Relaxed structures from a DFT study of these cases:
- an O vacancy with added H near the interface of nitrided SiO2 on the polar faces of 4H-SiC
- an O vacancy near the interface of nitrided SiO2 on the polar faces of 4H-SiC

They can include metastable forms and reference structures, such as a clean host or a free molecule. Learned potentials proposed many of the starting structures, and made any amorphous part.

A periodic cell (C83H4N13O61Si122, net moment 1 μB), relaxed in HSE06:
283
Lattice="11.0972 0 0 -0.4268 11.089 0 -0.4669 -0.38 26.8402" pbc="T T T"
C 7.992 0.7 0.56
C 2.035 2.06 0.728
C 3.291 7.292 0.704
C 0.208 7.943 0.692
C 10.134 2.937 0.819
C 6.339 6.517 0.763
N 5.01 1.376 0.947
C 1.218 5.058 0.884
N 8.376 8.785 0.909
N 5.408 9.565 0.89
N 10.547 10.969 0.918
N 7.098 3.607 0.992
N 4.197 4.283 0.994
N 9.251 5.822 1.028
N 2.453 10.248 0.962
Si 9.733 1.132 1.327
Si 5.029 7.854 1.303
Si 1.994 8.549 1.347
Si 10.049 9.286 1.312
Si 7.106 10.006 1.274
Si 1.581 0.323 1.376
Si 6.685 1.901 1.369
Si 3.764 2.588 1.383
Si 0.77 3.331 1.443
Si 2.949 5.516 1.442
Si 8.049 7.075 1.42
Si 4.142 10.757 1.384
Si 8.778 4.134 1.451
Si 5.845 4.777 1.453
Si -0.158 6.248 1.484
C 9.685 1.132 3.227
C 4.994 7.773 3.213
C 1.993 8.496 3.241
C 10.128 9.237 3.222
C 7.131 10.029 3.199
C 1.58 0.378 3.263
C 6.713 1.855 3.257
C 3.715 2.591 3.275
C 0.749 3.332 3.307
C 8.833 4.086 3.314
C 5.858 4.828 3.316
C 2.884 5.564 3.307
C -0.119 6.287 3.332
C 7.979 7.056 3.292
C 4.143 10.732 3.266
Si 6.278 0.14 3.89
Si 3.288 0.869 3.904
Si 0.301 1.604 3.896
Si 8.409 2.351 3.901
Si 5.429 3.089 3.91
Si 2.456 3.829 3.924
Si 10.549 4.56 3.933
Si 7.558 5.328 3.933
Si 4.585 6.063 3.917
Si 1.592 6.786 3.918
Si 9.69 7.538 3.915
Si 6.7 8.298 3.871
Si 3.71 9.005 3.875
Si 0.723 9.738 3.883
Si 8.839 10.485 3.856
C 6.276 0.137 5.788
C 3.29 0.873 5.795
C 0.3 1.607 5.785
C 8.412 2.35 5.791
C 5.433 3.092 5.796
C 2.448 3.834 5.804
C 10.549 4.568 5.809
C 7.558 5.324 5.81
C 4.581 6.063 5.8
C 1.589 6.79 5.804
C 9.688 7.537 5.799
C 6.695 8.283 5.776
C 3.711 9.003 5.779
C 0.727 9.736 5.778
C 8.836 10.479 5.76
Si 1.581 0.37 6.402
Si 9.69 1.109 6.397
Si 6.707 1.859 6.42
Si 3.728 2.6 6.414
Si 0.736 3.334 6.412
Si 8.833 4.083 6.409
Si 5.852 4.823 6.424
Si 2.876 5.563 6.418
Si -0.127 6.304 6.411
Si 7.978 7.051 6.42
Si 4.994 7.784 6.42
Si 2.007 8.513 6.424
Si 10.118 9.258 6.414
Si 7.129 9.999 6.409
Si 4.141 10.728 6.415
C 1.582 0.366 8.28
C 9.688 1.104 8.275
C 6.705 1.862 8.308
C 3.732 2.605 8.291
C 0.735 3.337 8.293
C 8.826 4.089 8.28
C 5.847 4.821 8.311
C 2.877 5.563 8.295
C -0.133 6.311 8.285
C 7.98 7.047 8.309
C 4.991 7.778 8.309
C 2.004 8.512 8.32
C 10.118 9.263 8.306
C 7.126 9.996 8.302
C 4.138 10.727 8.31
Si -0.118 -0.103 8.937
Si 7.986 0.631 8.935
Si 4.995 1.367 8.937
Si 2.035 2.079 8.886
Si 10.091 2.837 8.865
Si 7.13 3.592 8.935
Si 4.143 4.328 8.947
Si 1.163 5.097 8.888
Si 9.268 5.807 8.925
Si 6.271 6.547 8.941
Si 0.29 8.023 8.949
Si 8.411 8.774 8.936
Si 5.418 9.496 8.943
Si 3.285 7.28 8.953
Si 2.427 10.236 8.952
C 2.045 2.07 10.746
C 10.083 2.835 10.714
C 1.163 5.109 10.748
C -0.113 -0.091 10.842
C 7.987 0.635 10.832
C 4.989 1.368 10.829
C 7.136 3.597 10.828
C 9.272 5.806 10.82
C 6.273 6.545 10.834
C 8.413 8.782 10.827
C 5.41 9.485 10.841
C 4.145 4.332 10.854
C 3.275 7.271 10.857
C 0.276 8.021 10.855
C 2.417 10.231 10.859
Si 0.73 3.335 11.141
Si 9.704 1.15 11.446
Si 6.697 1.873 11.439
Si 8.865 4.069 11.426
Si 7.992 7.048 11.422
Si 7.117 10 11.444
Si 1.588 0.398 11.502
Si 3.704 2.604 11.46
Si 5.865 4.822 11.474
Si 2.841 5.543 11.487
Si -0.123 6.279 11.482
Si 4.98 7.751 11.483
Si 1.98 8.498 11.481
Si 10.115 9.285 11.473
Si 4.133 10.728 11.452
C 0.73 3.328 12.864
C 6.664 1.876 13.311
C 8.906 4.066 13.329
C 8.002 7.058 13.285
C 7.106 10.007 13.328
C 4.129 10.713 13.335
C 9.726 1.172 13.358
C 3.686 2.622 13.369
C 5.908 4.83 13.387
C 2.82 5.504 13.424
C -0.13 6.257 13.436
C 4.96 7.717 13.403
C 1.962 8.488 13.366
C 10.107 9.32 13.379
C 1.592 0.423 13.491
Si 6.251 0.153 13.928
Si 0.358 1.843 13.896
Si 8.389 2.368 13.925
Si 2.205 3.739 13.879
Si -0.379 4.387 13.883
Si 7.67 5.333 13.911
Si 9.676 7.589 13.947
Si 6.695 8.252 13.933
Si 3.678 8.986 13.918
Si 8.791 10.56 13.947
Si 3.338 0.896 14.001
Si 5.423 3.127 13.988
Si 4.55 5.954 14.047
Si 1.563 6.738 14.078
Si 0.713 9.749 14.061
C 0.726 3.307 15.178
H 6.709 8.227 15.41
O 7.97 5.452 15.525
O 3.481 8.944 15.541
O 3.658 1 15.618
O 8.544 10.722 15.571
N 6.257 0.323 15.665
O 4.553 5.646 15.684
N 9.505 7.784 15.662
N 5.43 3.088 15.75
N 0.732 9.436 15.807
N 1.63 6.806 15.859
Si 5.093 1.452 16.285
H 0.713 3.282 16.266
Si 2.127 8.449 16.283
Si 8.992 6.328 16.422
Si 7.199 10.815 16.515
Si 5.039 4.48 16.727
O 10.362 5.455 16.699
Si -0.62 8.786 16.689
H 6.978 9.479 17.064
Si 0.61 6.271 17.175
O 7.807 0.777 17.738
O 6.13 5.189 17.705
O 8.223 6.778 17.74
O 0.029 7.698 17.716
O 3.953 3.909 17.828
O 2.581 8.46 17.812
O 9.77 9.704 17.824
O 4.92 1.494 17.9
Si 6.889 6.349 18.529
O 1.156 5.67 18.603
Si 4.023 2.568 18.747
O 5.985 7.676 18.74
O 0.314 0.652 18.805
O 2.537 1.985 18.963
Si 10.026 10.494 19.21
Si 7.618 0.394 19.297
Si 2.473 8.859 19.357
O 6.036 10.338 19.442
O 2.098 10.428 19.41
Si 1.739 0.745 19.572
O 9.027 -0.194 19.779
Si 5.54 8.822 19.797
O 7.461 5.788 19.922
Si 0.687 6.384 20.024
O 3.947 8.75 19.992
O 7.433 1.769 20.115
O 10.15 6.218 20.125
O 1.429 7.844 20.08
O 4.642 2.776 20.217
O -0.372 9.835 20.555
Si 8.817 5.522 20.761
O 8.946 3.899 20.895
O 1.406 0.89 21.164
O 6.194 8.413 21.208
Si 7.925 2.718 21.342
O 1.196 5.672 21.392
Si 5.138 2.612 21.742
Si 0.208 10.698 21.825
O 6.552 3.391 21.895
O 5.461 1.081 22.178
O 8.567 6.155 22.216
O 7.619 10.395 22.154
O 8.633 1.823 22.493
Si 6.616 9.198 22.537
O 3.995 3.118 22.748
O 10.524 0.058 22.773
O 1.264 9.939 22.793
Si 8.966 0.321 22.998
Si 1.297 5.779 22.997
O 5.343 9.829 23.293
O 1.846 4.368 23.522
Si 7.738 6.61 23.504
O 2.337 6.92 23.459
O 7.354 8.164 23.488
Si 5.295 0.251 23.557
O 6.406 5.709 23.684
O -0.09 6.105 23.75
O 3.732 0.226 23.873
Si 3.193 3.662 24.029
Si 2.041 10.37 24.154
O 8.605 0.011 24.562
O 4.584 7.318 24.679
O 6.14 0.886 24.805
O 4.202 4.684 24.771
Si 5.294 5.868 24.833
O 8.649 6.517 24.814
Si 2.991 7.53 24.794
O 2.566 9.063 24.918
O 1.522 0.143 25.131
O 2.65 2.546 25.067
Si 10.136 6.042 25.111
O -0.042 2.164 25.23
O 8.287 2.36 25.365
Si 7.606 0.867 25.524
O 9.992 4.465 25.49
Si 1.436 1.66 25.691
Si 9.745 2.908 25.843
O 2.548 6.725 26.139
O -0.291 7.137 26.14
O 6.103 5.878 26.223
H 0.791 4.682 26.635

A periodic cell (C83H4N13O61Si122, charge -1), relaxed in HSE06:
283
Lattice="11.0972 0 0 -0.4268 11.089 0 -0.4669 -0.38 26.8402" pbc="T T T"
C 7.992 0.701 0.558
C 2.036 2.061 0.726
C 3.291 7.292 0.703
C 0.208 7.943 0.691
C 10.134 2.937 0.817
C 6.338 6.517 0.762
N 5.01 1.376 0.944
C 1.218 5.058 0.881
N 8.376 8.785 0.906
N 5.408 9.565 0.887
N 10.548 10.969 0.914
N 7.099 3.607 0.989
N 4.197 4.284 0.991
N 9.25 5.822 1.024
N 2.453 10.248 0.958
Si 9.734 1.132 1.328
Si 5.029 7.854 1.305
Si 1.994 8.549 1.348
Si 10.049 9.286 1.313
Si 7.106 10.006 1.276
Si 1.581 0.323 1.377
Si 6.685 1.902 1.37
Si 3.764 2.588 1.384
Si 0.77 3.331 1.443
Si 2.949 5.516 1.443
Si 8.048 7.075 1.42
Si 4.142 10.757 1.385
Si 8.778 4.135 1.452
Si 5.845 4.777 1.454
Si -0.158 6.248 1.484
C 9.686 1.132 3.224
C 4.994 7.773 3.212
C 1.993 8.496 3.238
C 10.128 9.237 3.219
C 7.131 10.029 3.196
C 1.58 0.379 3.26
C 6.713 1.855 3.254
C 3.715 2.591 3.272
C 0.749 3.333 3.304
C 8.833 4.087 3.312
C 5.858 4.828 3.314
C 2.885 5.564 3.305
C -0.118 6.287 3.329
C 7.979 7.056 3.289
C 4.144 10.733 3.264
Si 6.278 0.14 3.893
Si 3.289 0.869 3.905
Si 0.302 1.604 3.898
Si 8.409 2.351 3.903
Si 5.429 3.089 3.912
Si 2.456 3.829 3.926
Si 10.549 4.56 3.935
Si 7.559 5.328 3.935
Si 4.585 6.063 3.919
Si 1.593 6.786 3.92
Si 9.69 7.538 3.917
Si 6.7 8.298 3.873
Si 3.711 9.005 3.877
Si 0.723 9.738 3.885
Si 8.84 10.486 3.858
C 6.276 0.138 5.785
C 3.29 0.873 5.791
C 0.3 1.606 5.782
C 8.413 2.35 5.788
C 5.434 3.093 5.793
C 2.448 3.834 5.801
C 10.549 4.568 5.806
C 7.558 5.324 5.808
C 4.582 6.062 5.798
C 1.589 6.79 5.801
C 9.688 7.537 5.795
C 6.695 8.283 5.774
C 3.711 9.003 5.776
C 0.727 9.736 5.775
C 8.837 10.479 5.757
Si 1.581 0.37 6.405
Si 9.69 1.109 6.402
Si 6.708 1.859 6.426
Si 3.729 2.6 6.418
Si 0.736 3.334 6.416
Si 8.834 4.083 6.415
Si 5.853 4.822 6.43
Si 2.877 5.563 6.422
Si -0.127 6.304 6.415
Si 7.978 7.05 6.423
Si 4.995 7.784 6.424
Si 2.008 8.513 6.427
Si 10.118 9.258 6.417
Si 7.129 10 6.414
Si 4.141 10.729 6.419
C 1.583 0.366 8.276
C 9.688 1.103 8.271
C 6.707 1.862 8.305
C 3.733 2.605 8.287
C 0.735 3.336 8.289
C 8.827 4.089 8.277
C 5.848 4.82 8.309
C 2.878 5.562 8.292
C -0.132 6.31 8.281
C 7.979 7.047 8.306
C 4.992 7.778 8.307
C 2.005 8.512 8.316
C 10.119 9.262 8.302
C 7.127 9.997 8.3
C 4.138 10.727 8.306
Si -0.118 -0.102 8.944
Si 7.987 0.633 8.946
Si 4.997 1.367 8.944
Si 2.035 2.079 8.889
Si 10.089 2.836 8.874
Si 7.132 3.591 8.946
Si 1.162 5.096 8.891
Si 9.268 5.807 8.932
Si 6.272 6.546 8.945
Si 8.412 8.774 8.94
Si 5.42 9.496 8.947
Si 4.145 4.327 8.952
Si 3.286 7.28 8.957
Si 0.29 8.023 8.952
Si 2.427 10.237 8.955
C 2.045 2.069 10.742
C 10.082 2.834 10.713
C 1.163 5.109 10.745
C -0.114 -0.09 10.836
C 7.988 0.637 10.832
C 4.992 1.369 10.823
C 7.138 3.597 10.828
C 9.272 5.805 10.813
C 6.274 6.545 10.833
C 8.413 8.782 10.824
C 5.411 9.485 10.838
C 4.146 4.331 10.852
C 3.276 7.271 10.855
C 0.277 8.02 10.851
C 2.418 10.23 10.855
Si 0.726 3.332 11.143
Si 7.996 7.046 11.425
Si 7.119 10.006 11.449
Si 1.584 0.398 11.503
Si 9.698 1.157 11.481
Si 6.707 1.877 11.473
Si 3.706 2.6 11.463
Si 8.866 4.06 11.456
Si 5.869 4.817 11.479
Si 2.842 5.539 11.489
Si -0.127 6.277 11.483
Si 4.983 7.751 11.485
Si 1.981 8.498 11.48
Si 10.116 9.288 11.472
Si 4.136 10.732 11.453
C 0.728 3.326 12.863
C 6.667 1.877 13.311
C 8.908 4.063 13.323
C 8.001 7.057 13.283
C 7.108 10.012 13.326
C 4.13 10.711 13.331
C 9.724 1.177 13.359
C 3.682 2.621 13.366
C 5.91 4.827 13.387
C 2.821 5.502 13.422
C -0.127 6.258 13.43
C 4.963 7.717 13.401
C 1.964 8.487 13.363
C 10.108 9.317 13.373
C 1.594 0.422 13.484
Si 6.256 0.174 13.918
Si 0.335 1.836 13.889
Si 2.197 3.733 13.879
Si -0.4 4.379 13.872
Si 7.685 5.315 13.905
Si 9.677 7.588 13.939
Si 6.701 8.259 13.93
Si 3.682 8.988 13.912
Si 8.799 10.579 13.939
Si 3.337 0.895 13.993
Si 5.436 3.11 13.978
Si 4.556 5.95 14.043
Si 1.563 6.734 14.069
Si 0.712 9.752 14.05
Si 8.394 2.38 14.211
C 0.718 3.305 15.171
H 6.711 8.235 15.408
O 7.95 5.473 15.526
O 3.481 8.939 15.538
O 3.65 0.99 15.614
O 8.559 10.663 15.572
N 6.243 0.306 15.665
N 5.399 3.086 15.747
O 4.553 5.653 15.685
N 9.512 7.778 15.659
N 0.731 9.439 15.803
N 1.627 6.806 15.855
Si 5.088 1.446 16.272
H 0.699 3.28 16.259
Si 2.123 8.45 16.271
Si 8.987 6.326 16.415
Si 7.21 10.839 16.496
Si 5.035 4.477 16.716
O 10.355 5.455 16.707
Si -0.622 8.787 16.679
H 6.981 9.514 17.076
Si 0.604 6.273 17.164
O 7.813 0.788 17.736
O 6.123 5.188 17.705
O 8.227 6.779 17.743
O 0.031 7.701 17.714
O 3.953 3.917 17.835
O 2.578 8.467 17.805
O 9.777 9.7 17.83
O 4.911 1.489 17.894
Si 6.889 6.346 18.517
O 1.155 5.674 18.598
Si 4.023 2.569 18.736
O 5.985 7.674 18.741
O 0.311 0.657 18.816
O 2.536 1.991 18.973
Si 10.024 10.494 19.207
Si 7.62 0.395 19.283
Si 2.472 8.862 19.347
O 6.037 10.341 19.45
O 2.096 10.431 19.417
Si 1.738 0.749 19.573
O 9.026 -0.194 19.784
Si 5.54 8.824 19.788
O 7.457 5.787 19.919
Si 0.685 6.39 20.01
O 3.946 8.753 19.986
O 7.431 1.764 20.118
O 10.148 6.222 20.126
O 1.431 7.848 20.079
O 4.644 2.771 20.212
O -0.376 9.836 20.559
Si 8.814 5.523 20.751
O 8.946 3.899 20.896
O 1.408 0.891 21.169
O 6.186 8.414 21.207
Si 7.926 2.715 21.336
O 1.194 5.678 21.385
Si 5.139 2.609 21.733
Si 0.207 10.699 21.823
O 6.553 3.386 21.896
O 5.46 1.078 22.178
O 8.564 6.155 22.211
O 7.622 10.391 22.158
O 8.634 1.823 22.492
Si 6.613 9.197 22.533
O 3.998 3.115 22.744
O 10.526 0.058 22.778
O 1.263 9.939 22.794
Si 8.967 0.321 22.996
Si 1.295 5.781 22.987
O 5.344 9.829 23.296
O 1.848 4.37 23.511
Si 7.737 6.607 23.498
O 2.334 6.921 23.457
O 7.347 8.16 23.486
Si 5.296 0.251 23.556
O 6.407 5.705 23.683
O -0.089 6.103 23.747
O 3.733 0.226 23.876
Si 3.192 3.662 24.02
Si 2.041 10.37 24.153
O 8.607 0.013 24.562
O 4.583 7.317 24.671
O 6.141 0.887 24.804
O 4.2 4.684 24.765
Si 5.293 5.867 24.83
O 8.649 6.516 24.807
Si 2.99 7.529 24.791
O 2.566 9.062 24.916
O 1.522 0.144 25.129
O 2.647 2.548 25.061
Si 10.136 6.041 25.108
O -0.043 2.164 25.228
O 8.287 2.361 25.363
Si 7.607 0.867 25.525
O 9.991 4.465 25.486
Si 1.436 1.661 25.69
Si 9.745 2.908 25.843
O 2.55 6.725 26.136
O -0.292 7.137 26.136
O 6.099 5.879 26.22
H 0.792 4.683 26.633

A periodic cell (C83H4N13O61Si122, charge +2, net moment 1 μB), relaxed in HSE06:
283
Lattice="11.0972 0 0 -0.4268 11.089 0 -0.4669 -0.38 26.8402" pbc="T T T"
C 7.991 0.691 0.554
C 2.031 2.052 0.729
C 3.287 7.285 0.706
C 0.204 7.935 0.7
C 10.13 2.931 0.819
C 6.338 6.508 0.766
C 1.213 5.049 0.887
N 8.374 8.776 0.915
N 5.405 9.557 0.895
N 10.544 10.959 0.924
N 5.006 1.368 0.951
N 7.096 3.599 0.999
N 4.194 4.275 1.001
N 9.248 5.813 1.037
N 2.448 10.239 0.966
Si 9.73 1.125 1.321
Si 5.026 7.844 1.298
Si 1.989 8.54 1.348
Si 10.046 9.277 1.314
Si 7.104 9.998 1.268
Si 1.577 0.315 1.373
Si 6.683 1.892 1.363
Si 3.759 2.579 1.38
Si 0.765 3.321 1.441
Si 2.945 5.508 1.44
Si 8.047 7.066 1.421
Si 4.138 10.748 1.379
Si 8.776 4.125 1.45
Si 5.842 4.769 1.452
Si -0.162 6.238 1.485
C 9.683 1.123 3.231
C 4.991 7.761 3.216
C 1.988 8.487 3.249
C 10.124 9.228 3.233
C 7.129 10.019 3.201
C 1.576 0.37 3.268
C 6.709 1.845 3.26
C 3.709 2.581 3.279
C 0.744 3.323 3.314
C 8.832 4.076 3.321
C 5.854 4.818 3.324
C 2.879 5.554 3.313
C -0.122 6.275 3.341
C 7.978 7.045 3.3
C 4.138 10.723 3.268
Si 6.274 0.128 3.88
Si 3.283 0.86 3.899
Si 0.298 1.595 3.895
Si 8.407 2.341 3.897
Si 5.422 3.077 3.904
Si 2.451 3.819 3.924
Si 10.547 4.548 3.935
Si 7.557 5.315 3.931
Si 4.578 6.052 3.913
Si 1.588 6.775 3.918
Si 9.69 7.526 3.916
Si 6.697 8.286 3.862
Si 3.706 8.994 3.867
Si 0.72 9.731 3.883
Si 8.837 10.477 3.853
C 6.271 0.123 5.785
C 3.285 0.862 5.801
C 0.298 1.598 5.798
C 8.41 2.338 5.797
C 5.422 3.079 5.801
C 2.441 3.823 5.817
C 10.548 4.554 5.824
C 7.558 5.307 5.819
C 4.57 6.049 5.807
C 1.583 6.779 5.815
C 9.69 7.521 5.811
C 6.693 8.267 5.774
C 3.706 8.99 5.778
C 0.725 9.731 5.79
C 8.835 10.471 5.769
Si 1.58 0.366 6.405
Si 9.688 1.103 6.398
Si 6.7 1.845 6.398
Si 3.716 2.586 6.417
Si 0.733 3.323 6.418
Si 8.835 4.066 6.412
Si 5.846 4.811 6.409
Si 2.864 5.55 6.423
Si -0.125 6.287 6.419
Si 7.976 7.036 6.409
Si 4.991 7.771 6.404
Si 2.003 8.504 6.414
Si 10.116 9.246 6.405
Si 7.125 9.984 6.391
Si 4.136 10.714 6.398
C 1.582 0.368 8.308
C 9.69 1.102 8.299
C 6.697 1.847 8.291
C 3.713 2.588 8.316
C 0.733 3.325 8.319
C 8.833 4.067 8.306
C 5.842 4.81 8.302
C 2.859 5.547 8.322
C -0.127 6.284 8.318
C 7.978 7.032 8.31
C 4.988 7.764 8.302
C 1.999 8.503 8.321
C 10.118 9.245 8.309
C 7.122 9.978 8.292
C 4.132 10.71 8.303
Si -0.118 -0.124 8.921
Si 7.973 0.613 8.897
Si 4.991 1.346 8.908
Si 2.01 2.086 8.931
Si 10.116 2.832 8.899
Si 7.117 3.576 8.9
Si 4.142 4.318 8.933
Si 1.153 5.056 8.936
Si 9.262 5.796 8.92
Si 6.267 6.535 8.921
Si 3.284 7.274 8.934
Si 0.29 8.006 8.94
Si 8.408 8.759 8.918
Si 5.414 9.481 8.92
Si 2.425 10.224 8.939
C -0.112 -0.119 10.835
C 7.967 0.614 10.794
C 4.988 1.339 10.803
C 10.115 2.83 10.8
C 7.115 3.576 10.795
C 4.148 4.322 10.841
C 9.262 5.793 10.831
C 6.271 6.536 10.824
C 3.277 7.273 10.837
C 8.41 8.768 10.822
C 5.405 9.472 10.829
C 2.011 2.085 10.852
C 1.152 5.052 10.856
C 0.276 7.998 10.86
C 2.415 10.216 10.863
Si 9.678 1.1 11.361
Si 6.687 1.853 11.383
Si 3.736 2.588 11.423
Si 0.721 3.319 11.397
Si 8.821 4.058 11.368
Si 5.861 4.817 11.444
Si 7.979 7.042 11.415
Si 7.107 9.98 11.415
Si 4.133 10.709 11.433
Si 1.585 0.366 11.49
Si 2.868 5.555 11.46
Si -0.136 6.271 11.483
Si 4.983 7.744 11.465
Si 1.982 8.478 11.47
Si 10.112 9.258 11.453
C 9.668 1.102 13.252
C 6.686 1.854 13.278
C 3.795 2.577 13.301
C 0.828 3.334 13.31
C 8.818 4.036 13.271
C 7.992 7.058 13.287
C 7.092 9.991 13.316
C 4.12 10.7 13.332
C 5.909 4.832 13.366
C 2.891 5.568 13.363
C 4.979 7.732 13.393
C 1.963 8.456 13.358
C 10.11 9.299 13.372
C 1.591 0.374 13.508
C -0.149 6.255 13.458
Si 0.24 1.602 13.848
Si 8.385 2.317 13.778
Si 6.236 0.136 13.896
Si 2.556 3.824 13.876
Si 10.498 4.489 13.867
Si 7.633 5.345 13.896
Si 3.678 8.968 13.914
Si 8.776 10.499 13.886
Si 3.349 0.891 13.989
Si 5.473 3.126 13.966
Si 4.591 5.994 14.033
Si 9.656 7.59 13.959
Si 6.69 8.256 13.952
Si 1.583 6.715 14.087
Si 0.723 9.69 14.071
C 0.111 3.12 14.877
H 8.341 2.092 15.422
H 6.713 8.265 15.433
O 8.037 5.402 15.492
O 3.491 8.942 15.534
O 8.572 10.785 15.53
N 6.287 0.417 15.647
O 3.649 1.009 15.606
H 0.861 3.324 15.641
N 5.448 3.113 15.725
O 4.589 5.684 15.663
N 9.503 7.775 15.662
N 0.745 9.397 15.802
N 1.659 6.775 15.854
Si 7.863 0.624 16.187
Si 5.053 1.505 16.283
Si 2.149 8.422 16.286
Si 9.031 6.298 16.418
O 10.418 5.427 16.643
Si 5.042 4.513 16.718
Si -0.606 8.758 16.698
Si 0.646 6.247 17.191
O 7.937 0.975 17.708
O 6.156 5.188 17.682
O 8.266 6.725 17.731
O 0.033 7.664 17.709
O 3.95 3.928 17.795
O 2.592 8.413 17.805
O 9.782 9.698 17.797
O 4.936 1.537 17.888
Si 6.907 6.356 18.518
O 1.175 5.654 18.614
O 6.013 7.701 18.634
Si 4.014 2.601 18.749
O 0.323 0.65 18.763
O 2.539 1.983 18.905
Si 7.636 0.432 19.241
O 6.07 10.366 19.204
Si 10.043 10.492 19.189
Si 2.494 8.857 19.347
O 2.097 10.421 19.346
Si 1.749 0.742 19.535
O 9.026 -0.188 19.7
Si 5.579 8.867 19.68
O 7.457 5.836 19.927
O 3.992 8.794 19.926
Si 0.7 6.38 20.043
O 7.413 1.766 20.094
O 10.16 6.221 20.111
O 1.456 7.84 20.071
O 4.62 2.807 20.211
O -0.372 9.849 20.538
Si 8.823 5.523 20.75
O 8.931 3.894 20.817
O 1.435 0.887 21.123
O 6.273 8.512 21.076
Si 7.916 2.731 21.32
O 1.2 5.674 21.406
Si 5.128 2.633 21.743
Si 0.221 10.716 21.811
O 6.545 3.412 21.86
O 7.655 10.435 22.114
O 5.458 1.099 22.155
O 8.585 6.101 22.223
O 8.631 1.854 22.473
Si 6.651 9.228 22.46
O 10.544 0.116 22.741
O 3.991 3.135 22.749
O 1.266 9.947 22.777
Si 8.984 0.355 22.983
Si 1.3 5.78 23.016
O 5.36 9.83 23.208
O 7.367 8.16 23.384
Si 5.303 0.242 23.523
O 1.841 4.366 23.538
Si 7.743 6.609 23.486
O 2.351 6.916 23.463
O 6.406 5.722 23.682
O 3.743 0.211 23.85
O -0.088 6.114 23.759
Si 3.194 3.669 24.041
Si 2.044 10.37 24.145
O 8.625 0.021 24.541
O 4.59 7.327 24.705
O 6.151 0.858 24.778
O 4.205 4.691 24.778
Si 5.299 5.874 24.839
O 8.647 6.556 24.803
Si 2.994 7.532 24.801
O 2.558 9.063 24.915
O 1.525 0.149 25.117
O 2.661 2.544 25.075
Si 10.125 6.051 25.111
O -0.04 2.178 25.232
O 8.283 2.356 25.364
Si 7.612 0.858 25.509
O 9.966 4.475 25.491
Si 1.437 1.662 25.686
Si 9.74 2.913 25.84
O 2.538 6.726 26.143
O 6.113 5.869 26.228
O -0.298 7.133 26.151
H 0.782 4.675 26.638
